Computed properties of Tl2SnF2Br3Cl (Cm)

Tl2SnF2Br3Cl was built from Tl2SnF2Cl4 (C2/m; itself a constructed crystal) by replacing 75% of the Cl by Br in an ordered pattern.

How was it computed?
Structure relaxed by r2SCAN+rVV10 in the program VASP. Also run on that structure: the hybrid HSE06 (VASP). Relaxed separately: rev-vdW-DF2 (VASP).

Computing times, on virtual CPUs of a shared Intel Xeon server
Method | k-points | One run
r2SCAN+rVV10 (VASP) | 5×5×5 | 4.1 min on 12 CPUs
rev-vdW-DF2 (VASP) | 5×5×5 | 4 min on 12 CPUs
HSE06 (VASP) | 3×3×3 | 3.3 min on 16 CPUs
One run is the wall time to compute the 9-atom cell from scratch, at fixed geometry with those k-points, plus any analysis of its bands, orbitals and charges, which differs between methods.

Spin-orbit coupling is left out of the properties listed below, though the crystal holds Tl. The formation energy's elemental references include the Br2 molecule.

Where are the atoms?
data_Tl2SnF2Br3Cl
_symmetry_space_group_name_H-M 'Cm'
_symmetry_Int_Tables_number 8
_cell_length_a 9.067
_cell_length_b 10.084
_cell_length_c 6.814
_cell_angle_alpha 90
_cell_angle_beta 130.24
_cell_angle_gamma 90
loop_
_atom_site_label
_atom_site_fract_x
_atom_site_fract_y
_atom_site_fract_z
F1 0.8406 0 0.6084
F2 0.1657 0 0.4019
Br1 0.0024 0.2579 0.5007
Br2 0.7036 0 0.0177
Cl1 0.2808 0 0.9634
Sn1 0.003 0 0.5049
Tl1 0.0008 0.2056 0.0012

What does the calculation predict?
Property | Method and value
Band gap (eV) | r2SCAN+rVV10 gives 2.69, HSE06 gives 3.29, rev-vdW-DF2 gives 2.09
Formation energy (eV/atom) | r2SCAN+rVV10 gives −1.575, rev-vdW-DF2 gives −1.459
Volume per atom (Å³) | r2SCAN+rVV10 gives 26.42, rev-vdW-DF2 gives 27.02
Harmonic-mean electron mass (m_e) | r2SCAN+rVV10 gives 0.663
Harmonic-mean hole mass (m_e) | r2SCAN+rVV10 gives 0.84

In r2SCAN+rVV10 the gap is indirect; the valence edge is mainly Br p and Tl s; the conduction edge is mainly Sn s and Br p.